Relaxed structures: P63/mmc Zr(10-10) on P-3m1 BaMg2As2(10-11)

7 cells of Zr(10-10) on 3 of BaMg2As2(10-11), with [1-21-1] along [1-10-1]; the film is strained by +3.5% and −3.9% in the plane and +0.5% along its normal. The learned potential PET-MAD placed the film on the substrate, for up to three pairs of terminations. DFT then relaxed up to 6 Å on each side of the interface, with the rest of the substrate held and the rest of the film rigid, and the same atoms of each slab alone.

The interface (As42Ba21Mg42Zr70), relaxed in r2SCAN+rVV10:
175
Lattice="-6.702 -8.6433 0 6.702 -8.6433 0 0 0 50.4" pbc="T T F"
Mg -0.002 -14.163 7.231
Mg -2.236 -5.52 7.231
Mg 2.232 -5.52 7.231
As -2.235 -12.881 7.624
As 2.233 -12.881 7.624
As -0.001 -4.238 7.624
Ba -4.47 -10.366 7.755
Ba -0.001 -10.366 7.755
Ba 4.467 -10.366 7.755
As -0.002 -16.6 8.093
As -2.236 -7.957 8.093
As 2.232 -7.957 8.093
Mg -4.469 -6.723 8.945
Mg -0.001 -6.723 8.945
Mg 4.467 -6.723 8.945
Mg -2.235 -12.44 10.292
Mg 2.233 -12.44 10.292
Mg -0.001 -3.797 10.292
As -4.47 -11.137 11.056
As -0.002 -11.137 11.056
As 4.466 -11.137 11.056
Ba -2.236 -8.67 11.323
Ba 2.232 -8.67 11.323
Ba -0.002 -0.027 11.323
As -4.469 -6.188 11.557
As -0.001 -6.188 11.557
As 4.467 -6.188 11.557
Mg 0 -13.543 12.31
Mg -2.234 -4.899 12.31
Mg 2.234 -4.899 12.31
Mg -4.468 -10.691 13.767
Mg 0 -10.691 13.767
Mg 4.468 -10.691 13.767
As -2.234 -9.4 14.563
As 2.234 -9.4 14.563
As 0 -0.756 14.563
Ba -4.468 -6.929 14.768
Ba 0 -6.929 14.768
Ba 4.468 -6.929 14.768
As 0 -13.102 14.974
As -2.234 -4.458 14.974
As 2.234 -4.458 14.974
Mg -2.234 -11.81 15.77
Mg 2.234 -11.81 15.77
Mg 0 -3.167 15.77
Mg -2.234 -8.959 17.227
Mg 2.234 -8.959 17.227
Mg 0 -0.316 17.227
As -4.468 -7.668 18.023
As 0 -7.668 18.023
As 4.468 -7.668 18.023
Ba 0 -13.84 18.228
Ba -2.234 -5.197 18.228
Ba 2.234 -5.197 18.228
As -2.234 -11.369 18.434
As 2.234 -11.369 18.434
As 0 -2.726 18.434
Mg -4.468 -10.078 19.23
Mg 0 -10.078 19.23
Mg 4.468 -10.078 19.23
Mg -4.468 -7.227 20.687
Mg 0 -7.227 20.687
Mg 4.468 -7.227 20.687
As 0 -14.579 21.483
As -2.234 -5.935 21.483
As 2.234 -5.935 21.483
Ba -2.234 -12.108 21.688
Ba 2.234 -12.108 21.688
Ba 0 -3.465 21.688
As -4.468 -9.637 21.894
As 0 -9.637 21.894
As 4.468 -9.637 21.894
Mg 0 -16.989 22.69
Mg -2.234 -8.346 22.69
Mg 2.234 -8.346 22.69
Mg 0 -14.138 24.147
Mg -2.234 -5.494 24.147
Mg 2.234 -5.494 24.147
As -2.217 -12.863 24.934
As 2.214 -12.826 24.983
As -0.001 -4.261 24.99
Ba -0.032 -10.339 25.145
Ba -4.472 -10.393 25.155
Ba 4.473 -10.43 25.178
As 0.002 -16.606 25.315
As 2.244 -7.895 25.307
As -2.276 -7.887 25.366
Mg -4.548 -6.62 26.119
Mg 4.542 -6.649 26.078
Mg -0.031 -6.697 26.198
Mg -2.192 -12.369 27.543
Mg 0.094 -3.904 27.616
Mg 2.066 -12.342 27.668
Ba 2.449 -8.661 28.343
As -4.474 -11.294 28.407
As -0.092 -10.756 28.475
Ba -2.503 -8.651 28.606
Mg -2.212 -5.438 28.581
Ba -0.051 -0.302 28.6
As 4.774 -6.252 28.728
As 1.909 -14.796 28.752
As 4.414 -11.468 28.823
As 0.18 -6.392 29.265
Mg 2.557 -5.099 29.522
Mg -0.153 -13.053 29.625
Zr -0.565 -3.981 30.908
Zr 1 -8.907 31.076
Zr -4.466 -11.184 31.183
Zr 4.086 -7.482 31.226
Zr -3.727 -5.156 31.151
Zr 0.339 -15.353 31.308
Zr -1.56 -10.5 31.252
Zr 3.658 -10.669 31.633
Zr -1.251 -6.945 31.878
Zr -2.181 -13.315 32.205
Zr -3.918 -8.299 32.243
Zr 1.563 -5.974 32.179
Zr -0.265 -0.961 32.23
Zr 0.825 -11.962 32.293
Zr -2.134 -4.429 33.679
Zr -0.235 -9.398 33.909
Zr 2.672 -8.408 33.887
Zr 0.769 -3.424 33.907
Zr -1.156 -15.739 34.008
Zr 1.71 -14.468 33.972
Zr -3.056 -10.801 33.99
Zr -0.696 -12.598 34.934
Zr 2.186 -11.426 34.935
Zr 5.085 -10.167 34.935
Zr -5.448 -8.937 34.889
Zr -2.602 -7.662 34.942
Zr 0.256 -6.441 34.941
Zr 3.132 -5.27 34.919
Zr 0.278 -15.104 36.715
Zr -4.509 -11.4 36.715
Zr -1.637 -10.165 36.715
Zr 1.236 -8.93 36.715
Zr 4.108 -7.695 36.715
Zr -3.552 -5.226 36.715
Zr -0.679 -3.991 36.715
Zr -2.116 -13.253 37.717
Zr 0.756 -12.018 37.717
Zr 3.628 -10.783 37.717
Zr -4.031 -8.314 37.717
Zr -1.159 -7.079 37.717
Zr 1.713 -5.844 37.717
Zr -0.202 -0.905 37.717
Zr -1.16 -15.719 39.517
Zr 1.712 -14.484 39.517
Zr -3.075 -10.78 39.517
Zr -0.203 -9.545 39.517
Zr 2.67 -8.311 39.517
Zr -2.118 -4.606 39.517
Zr 0.755 -3.372 39.517
Zr -0.686 -12.634 40.507
Zr 2.186 -11.399 40.507
Zr 5.059 -10.164 40.507
Zr -5.473 -8.929 40.507
Zr -2.601 -7.694 40.507
Zr 0.272 -6.46 40.507
Zr 3.144 -5.225 40.507
Zr 0.265 -15.108 42.228
Zr -4.522 -11.404 42.228
Zr -1.65 -10.169 42.228
Zr 1.223 -8.935 42.228
Zr 4.095 -7.7 42.228
Zr -3.565 -5.23 42.228
Zr -0.692 -3.996 42.228
Zr -2.131 -13.257 43.185
Zr 0.742 -12.022 43.185
Zr 3.614 -10.788 43.185
Zr -4.046 -8.318 43.185
Zr -1.173 -7.083 43.185
Zr 1.699 -5.849 43.185
Zr -0.216 -0.91 43.185

The strained slab of P63/mmc Zr(10-10) alone (Zr70), relaxed in r2SCAN+rVV10:
70
Lattice="-6.702 -8.6433 0 6.702 -8.6433 0 0 0 25.6" pbc="T T F"
Zr -3.584 -5.31 6.848
Zr -0.701 -4.028 6.847
Zr 2.155 -2.786 6.849
Zr 0.265 -15.114 6.856
Zr -1.689 -10.215 6.853
Zr 1.207 -8.938 6.853
Zr 4.055 -7.769 6.851
Zr -2.15 -13.278 7.777
Zr 0.72 -12.034 7.777
Zr 3.588 -10.823 7.776
Zr -4.07 -8.352 7.774
Zr -1.196 -7.095 7.774
Zr 1.679 -5.854 7.772
Zr -0.243 -0.942 7.774
Zr 1.68 -14.507 9.513
Zr -3.116 -10.809 9.521
Zr -0.246 -9.565 9.495
Zr 2.63 -8.333 9.51
Zr 5.507 -7.104 9.484
Zr -2.154 -4.629 9.511
Zr 0.72 -3.395 9.525
Zr -0.718 -12.653 10.53
Zr 2.149 -11.415 10.536
Zr 5.024 -10.184 10.532
Zr -5.511 -8.947 10.536
Zr -2.632 -7.715 10.535
Zr 0.236 -6.477 10.534
Zr 3.117 -5.247 10.537
Zr 0.24 -15.125 12.333
Zr -1.675 -10.186 12.333
Zr 1.197 -8.952 12.333
Zr 4.07 -7.717 12.333
Zr -3.59 -5.247 12.333
Zr -0.717 -4.013 12.333
Zr 2.155 -2.778 12.333
Zr -2.155 -13.274 13.335
Zr 0.718 -12.039 13.335
Zr 3.59 -10.804 13.335
Zr -4.069 -8.335 13.335
Zr -1.197 -7.1 13.335
Zr 1.675 -5.865 13.335
Zr -0.24 -0.926 13.335
Zr 1.674 -14.506 15.135
Zr -3.113 -10.802 15.135
Zr -0.241 -9.567 15.135
Zr 2.632 -8.332 15.135
Zr 5.504 -7.097 15.135
Zr -2.156 -4.628 15.135
Zr 0.717 -3.393 15.135
Zr -0.724 -12.655 16.125
Zr 2.148 -11.42 16.125
Zr 5.021 -10.185 16.125
Zr -5.511 -8.951 16.125
Zr -2.639 -7.716 16.125
Zr 0.233 -6.481 16.125
Zr 3.106 -5.246 16.125
Zr 0.227 -15.13 17.846
Zr -1.688 -10.191 17.846
Zr 1.184 -8.956 17.846
Zr 4.057 -7.721 17.846
Zr -3.603 -5.252 17.846
Zr -0.73 -4.017 17.846
Zr 2.142 -2.782 17.846
Zr -2.169 -13.279 18.803
Zr 0.703 -12.044 18.803
Zr 3.576 -10.809 18.803
Zr -4.084 -8.339 18.803
Zr -1.211 -7.105 18.803
Zr 1.661 -5.87 18.803
Zr -0.254 -0.931 18.803
